Relaxed crystal structures

Ga2GeTe3 (R3m), relaxed in optB86b-vdW:
{"group": "R3m", "cell": {"a": 4.087, "c": 37.65}, "sites": [["Te", "3a", 0, 0, 0], ["Ga", "3a", 0, 0, 0.7008], ["Ga", "3a", 0, 0, 0.7661], ["Te", "3a", 0, 0, 0.1344], ["Ge", "3a", 0, 0, 0.8723], ["Te", "3a", 0, 0, 0.5786]]}

GeMo2Te5 (R3m), relaxed in optB86b-vdW:
{"group": "R3m", "cell": {"a": 3.622, "c": 56.172}, "sites": [["Te", "3a", 0, 0, 0], ["Mo", "3a", 0, 0, 0.6984], ["Te", "3a", 0, 0, 0.0635], ["Te", "3a", 0, 0, 0.7904], ["Mo", "3a", 0, 0, 0.1554], ["Te", "3a", 0, 0, 0.8538], ["Ge", "3a", 0, 0, 0.242], ["Te", "3a", 0, 0, 0.6051]]}

Ga2GeSi2Te3 (R3m), relaxed in optB86b-vdW:
{"group": "R3m", "cell": {"a": 4.01, "c": 47.363}, "sites": [["Te", "3a", 0, 0, 0], ["Ga", "3a", 0, 0, 0.361], ["Si", "3a", 0, 0, 0.4119], ["Si", "3a", 0, 0, 0.7604], ["Ga", "3a", 0, 0, 0.8112], ["Te", "3a", 0, 0, 0.1728], ["Ge", "3a", 0, 0, 0.8977], ["Te", "3a", 0, 0, 0.5966]]}

Ga2GeSi2Te3 (R3m), relaxed in optB86b-vdW:
{"group": "R3m", "cell": {"a": 3.994, "c": 48.357}, "sites": [["Te", "3a", 0, 0, 0], ["Ga", "3a", 0, 0, 0.3607], ["Si", "3a", 0, 0, 0.4106], ["Si", "3a", 0, 0, 0.7589], ["Ga", "3a", 0, 0, 0.8087], ["Te", "3a", 0, 0, 0.1697], ["Ge", "3a", 0, 0, 0.8979], ["Te", "3a", 0, 0, 0.2632]]}

Ga2GeSi2Te3 (R3m), relaxed in rev-vdW-DF2:
{"group": "R3m", "cell": {"a": 4, "c": 48.498}, "sites": [["Te", "3a", 0, 0, 0], ["Ga", "3a", 0, 0, 0.3607], ["Si", "3a", 0, 0, 0.4104], ["Si", "3a", 0, 0, 0.7586], ["Ga", "3a", 0, 0, 0.8083], ["Te", "3a", 0, 0, 0.1692], ["Ge", "3a", 0, 0, 0.8978], ["Te", "3a", 0, 0, 0.263]]}

GeSi2Te3 (R3m), relaxed in optB86b-vdW:
{"group": "R3m", "cell": {"a": 3.9, "c": 37.174}, "sites": [["Te", "3a", 0, 0, 0], ["Si", "3a", 0, 0, 0.3736], ["Si", "3a", 0, 0, 0.7477], ["Te", "3a", 0, 0, 0.1214], ["Ge", "3a", 0, 0, 0.8672], ["Te", "3a", 0, 0, 0.2431]]}

Ga2GeSi2Te3 (P-3m1), relaxed in optB86b-vdW:
{"group": "P-3m1", "cell": {"a": 4.007, "c": 31.348}, "sites": [["Ge", "2d", "1/3", "2/3", 0.0295], ["Te", "2c", 0, 0, 0.0778], ["Te", "2d", "1/3", "2/3", 0.1847], ["Ga", "2c", 0, 0, 0.2269], ["Si", "2c", 0, 0, 0.3037], ["Si", "2d", "1/3", "2/3", 0.6734], ["Ga", "2d", "1/3", "2/3", 0.5966], ["Te", "2d", "1/3", "2/3", 0.4455]]}

Ga2GeSi2Te3 (R3m), relaxed in optB86b-vdW:
{"group": "R3m", "cell": {"a": 4.02, "c": 93.307}, "sites": [["Te", "3a", 0, 0, 0], ["Ga", "3a", 0, 0, 0.3474], ["Si", "3a", 0, 0, 0.3732], ["Si", "3a", 0, 0, 0.7142], ["Ga", "3a", 0, 0, 0.74], ["Te", "3a", 0, 0, 0.0874], ["Te", "3a", 0, 0, 0.7906], ["Ga", "3a", 0, 0, 0.138], ["Si", "3a", 0, 0, 0.1638], ["Si", "3a", 0, 0, 0.5048], ["Ga", "3a", 0, 0, 0.5306], ["Te", "3a", 0, 0, 0.8783], ["Ge", "3a", 0, 0, 0.574], ["Te", "3a", 0, 0, 0.2571], ["Ge", "3a", 0, 0, 0.9489], ["Te", "3a", 0, 0, 0.6317]]}
